Relaxed structures from a DFT study of a single Cu adatom on one layer of pseudomorphic Cu on Rh(111)

They can include metastable forms and reference structures, such as a clean host or a free molecule. Learned potentials proposed many of the starting structures, and made any amorphous part.

A clean slab (Cu16Rh48, net moment 13.5 μB), relaxed in r2SCAN+rVV10 with the first 32 atoms held:
64
Lattice="10.7147 0 0 5.3573 9.2792 0 0 0 22.1" pbc="T T F"
Rh 1.339 0.773 2
Rh 4.018 0.773 2
Rh 6.697 0.773 2
Rh 9.375 0.773 2
Rh 2.679 3.093 2
Rh 5.357 3.093 2
Rh 8.036 3.093 2
Rh 10.715 3.093 2
Rh 4.018 5.413 2
Rh 6.697 5.413 2
Rh 9.375 5.413 2
Rh 12.054 5.413 2
Rh 5.357 7.733 2
Rh 8.036 7.733 2
Rh 10.715 7.733 2
Rh 13.393 7.733 2
Rh 2.679 1.546 4.187
Rh 5.357 1.546 4.187
Rh 8.036 1.546 4.187
Rh 10.715 1.546 4.187
Rh 4.018 3.866 4.187
Rh 6.697 3.866 4.187
Rh 9.375 3.866 4.187
Rh 12.054 3.866 4.187
Rh 5.357 6.186 4.187
Rh 8.036 6.186 4.187
Rh 10.715 6.186 4.187
Rh 13.393 6.186 4.187
Rh 6.697 8.506 4.187
Rh 9.375 8.506 4.187
Rh 12.054 8.506 4.187
Rh 14.733 8.506 4.187
Rh 0 0 6.336
Rh 2.679 0 6.336
Rh 5.357 0 6.336
Rh 8.036 0 6.336
Rh 1.339 2.32 6.336
Rh 4.018 2.32 6.336
Rh 6.697 2.32 6.336
Rh 9.375 2.32 6.336
Rh 2.679 4.64 6.336
Rh 5.357 4.64 6.336
Rh 8.036 4.64 6.336
Rh 10.715 4.64 6.336
Rh 4.018 6.959 6.336
Rh 6.697 6.959 6.336
Rh 9.375 6.959 6.336
Rh 12.054 6.959 6.336
Cu 1.339 0.773 8.418
Cu 4.018 0.773 8.418
Cu 6.697 0.773 8.418
Cu 9.375 0.773 8.418
Cu 2.679 3.093 8.418
Cu 5.357 3.093 8.418
Cu 8.036 3.093 8.418
Cu 10.715 3.093 8.418
Cu 4.018 5.413 8.418
Cu 6.697 5.413 8.418
Cu 9.375 5.413 8.418
Cu 12.054 5.413 8.418
Cu 5.357 7.733 8.418
Cu 8.036 7.733 8.418
Cu 10.715 7.733 8.418
Cu 13.393 7.733 8.418

A clean slab (Cu16Rh48), relaxed in PBEsol with the first 32 atoms held:
64
Lattice="10.692 0 0 5.346 9.2596 0 0 0 22.0534" pbc="T T F"
Rh 1.337 0.772 1.996
Rh 4.01 0.772 1.996
Rh 6.683 0.772 1.996
Rh 9.355 0.772 1.996
Rh 2.673 3.087 1.996
Rh 5.346 3.087 1.996
Rh 8.019 3.087 1.996
Rh 10.692 3.087 1.996
Rh 4.01 5.401 1.996
Rh 6.683 5.401 1.996
Rh 9.355 5.401 1.996
Rh 12.028 5.401 1.996
Rh 5.346 7.716 1.996
Rh 8.019 7.716 1.996
Rh 10.692 7.716 1.996
Rh 13.365 7.716 1.996
Rh 2.673 1.543 4.178
Rh 5.346 1.543 4.178
Rh 8.019 1.543 4.178
Rh 10.692 1.543 4.178
Rh 4.01 3.858 4.178
Rh 6.683 3.858 4.178
Rh 9.355 3.858 4.178
Rh 12.028 3.858 4.178
Rh 5.346 6.173 4.178
Rh 8.019 6.173 4.178
Rh 10.692 6.173 4.178
Rh 13.365 6.173 4.178
Rh 6.683 8.488 4.178
Rh 9.355 8.488 4.178
Rh 12.028 8.488 4.178
Rh 14.702 8.488 4.178
Rh 0 0 6.315
Rh 2.673 0 6.315
Rh 5.346 0 6.315
Rh 8.019 0 6.315
Rh 1.337 2.315 6.315
Rh 4.01 2.315 6.315
Rh 6.683 2.315 6.315
Rh 9.356 2.315 6.315
Rh 2.673 4.63 6.315
Rh 5.346 4.63 6.315
Rh 8.019 4.63 6.315
Rh 10.692 4.63 6.315
Rh 4.01 6.945 6.315
Rh 6.683 6.945 6.315
Rh 9.356 6.945 6.315
Rh 12.028 6.945 6.315
Cu 1.337 0.772 8.392
Cu 4.01 0.772 8.392
Cu 6.683 0.772 8.392
Cu 9.355 0.772 8.392
Cu 2.673 3.087 8.392
Cu 5.346 3.087 8.392
Cu 8.019 3.087 8.392
Cu 10.692 3.087 8.392
Cu 4.01 5.401 8.392
Cu 6.683 5.401 8.392
Cu 9.355 5.401 8.392
Cu 12.028 5.401 8.392
Cu 5.346 7.716 8.392
Cu 8.019 7.716 8.392
Cu 10.692 7.716 8.392
Cu 13.365 7.716 8.392

A clean slab (Cu16Rh48), relaxed in RPBE with the first 32 atoms held:
64
Lattice="10.9002 0 0 5.4501 9.4399 0 0 0 22.4828" pbc="T T F"
Rh 1.363 0.787 2.035
Rh 4.088 0.787 2.035
Rh 6.813 0.787 2.035
Rh 9.538 0.787 2.035
Rh 2.725 3.147 2.035
Rh 5.45 3.147 2.035
Rh 8.175 3.147 2.035
Rh 10.9 3.147 2.035
Rh 4.088 5.507 2.035
Rh 6.813 5.507 2.035
Rh 9.538 5.507 2.035
Rh 12.263 5.507 2.035
Rh 5.45 7.867 2.035
Rh 8.175 7.867 2.035
Rh 10.9 7.867 2.035
Rh 13.625 7.867 2.035
Rh 2.725 1.573 4.26
Rh 5.45 1.573 4.26
Rh 8.175 1.573 4.26
Rh 10.9 1.573 4.26
Rh 4.088 3.933 4.26
Rh 6.813 3.933 4.26
Rh 9.538 3.933 4.26
Rh 12.263 3.933 4.26
Rh 5.45 6.293 4.26
Rh 8.175 6.293 4.26
Rh 10.9 6.293 4.26
Rh 13.625 6.293 4.26
Rh 6.813 8.653 4.26
Rh 9.538 8.653 4.26
Rh 12.263 8.653 4.26
Rh 14.988 8.653 4.26
Rh 0 0 6.436
Rh 2.725 0 6.436
Rh 5.45 0 6.436
Rh 8.175 0 6.436
Rh 1.363 2.36 6.436
Rh 4.088 2.36 6.436
Rh 6.813 2.36 6.436
Rh 9.538 2.36 6.436
Rh 2.725 4.72 6.436
Rh 5.45 4.72 6.436
Rh 8.175 4.72 6.436
Rh 10.9 4.72 6.436
Rh 4.088 7.08 6.436
Rh 6.813 7.08 6.436
Rh 9.538 7.08 6.436
Rh 12.263 7.08 6.436
Cu 1.363 0.787 8.58
Cu 4.088 0.787 8.58
Cu 6.813 0.787 8.58
Cu 9.538 0.787 8.58
Cu 2.725 3.147 8.58
Cu 5.45 3.147 8.58
Cu 8.175 3.147 8.58
Cu 10.9 3.147 8.58
Cu 4.088 5.507 8.58
Cu 6.813 5.507 8.58
Cu 9.538 5.507 8.58
Cu 12.263 5.507 8.58
Cu 5.45 7.867 8.58
Cu 8.175 7.867 8.58
Cu 10.9 7.867 8.58
Cu 13.625 7.867 8.58
